Relaxed point defects in Mg2GeTe4 (Pnma)

Each is one defect in a periodic cell, named by the atoms that it adds and removes. Nearby atoms may have rearranged, and its site needn't be the most stable one. Unless it was free, the lattice is the bulk crystal's, which may come from another functional.

One Ge vacancy (Ge11Mg24Te48), relaxed in r2SCAN+rVV10:
83
Lattice="0 -8.4728 -6.8644 -14.5651 0 -6.8644 -14.5651 16.9456 -13.7288" pbc="T T T"
Mg -29.1 8.48 -27.426
Te -26.64 8.338 -25.745
Mg -25.761 10.583 -24.033
Mg -21.779 8.554 -23.897
Te -24.296 4.116 -22.471
Te -20.428 6.427 -22.451
Te -24.319 8.572 -22.33
Mg -18.496 10.597 -20.669
Te -23.83 10.556 -20.459
Ge -20.574 6.389 -19.898
Te -15.917 10.588 -19.087
Te -15.651 6.346 -18.88
Te -22.967 6.494 -18.878
Te -19.389 -0.075 -18.806
Te -19.418 4.334 -18.798
Te -19.402 8.414 -18.774
Te -19.398 12.774 -18.802
Te -22.926 14.725 -18.833
Ge -13.301 6.322 -17.761
Mg -17.97 -2.143 -17.095
Mg -17.936 6.362 -17.132
Mg -21.741 8.338 -16.971
Mg -21.72 12.858 -16.99
Ge -15.883 2.118 -16.484
Ge -15.827 10.581 -16.526
Te -20.464 6.277 -15.594
Te -20.785 10.598 -15.495
Te -17.075 4.138 -15.354
Te -17.036 8.572 -15.373
Te -13.477 10.582 -15.402
Te -17.033 12.599 -15.384
Te -16.944 -4.282 -15.334
Te -17.069 0.094 -15.35
Te -13.544 2.124 -15.332
Te -13.195 -2.096 -15.199
Te -13.29 6.329 -15.194
Ge -8.57 2.137 -14.366
Mg -10.728 6.339 -13.797
Mg -14.512 -4.245 -13.706
Mg -10.644 -2.108 -13.74
Mg -14.606 -0.022 -13.677
Mg -18.499 2.111 -13.658
Mg -14.583 8.487 -13.7
Mg -18.455 10.591 -13.707
Mg -14.577 12.703 -13.724
Mg -14.636 4.248 -13.646
Te -15.933 2.107 -12.176
Te -15.921 10.604 -12.189
Te -12.096 -0.094 -12.052
Te -12.103 4.348 -12.057
Te -12.079 8.414 -12.051
Te -12.061 -4.126 -12.021
Te -15.635 -2.148 -11.997
Te -8.38 -2.139 -11.951
Te -15.657 6.391 -11.973
Te -12.095 12.763 -12.044
Te -8.635 -6.378 -11.763
Te -8.642 2.155 -11.804
Ge -13.278 -2.115 -10.894
Ge -13.279 6.38 -10.902
Mg -7.296 0.01 -10.278
Mg -11.197 2.123 -10.304
Mg -7.322 4.269 -10.277
Mg -11.369 10.592 -10.223
Mg -7.216 -4.331 -10.147
Ge -15.84 2.121 -9.609
Te -5.962 -6.361 -8.771
Te -5.961 -2.104 -8.782
Te -9.738 8.624 -8.721
Te -9.75 -4.379 -8.571
Te -9.76 0.1 -8.62
Te -6.219 2.128 -8.576
Te -9.759 4.134 -8.616
Te -13.458 2.118 -8.549
Te -13.214 -2.118 -8.33
Ge -8.566 2.112 -7.461
Mg -10.659 -2.125 -6.873
Ge -5.995 -2.134 -6.218
Ge -6.005 6.337 -6.156
Te -4.857 -0.107 -5.055
Te -4.838 4.313 -5.034
Mg -3.362 -2.107 -3.412
Te -2.386 0.051 -1.62
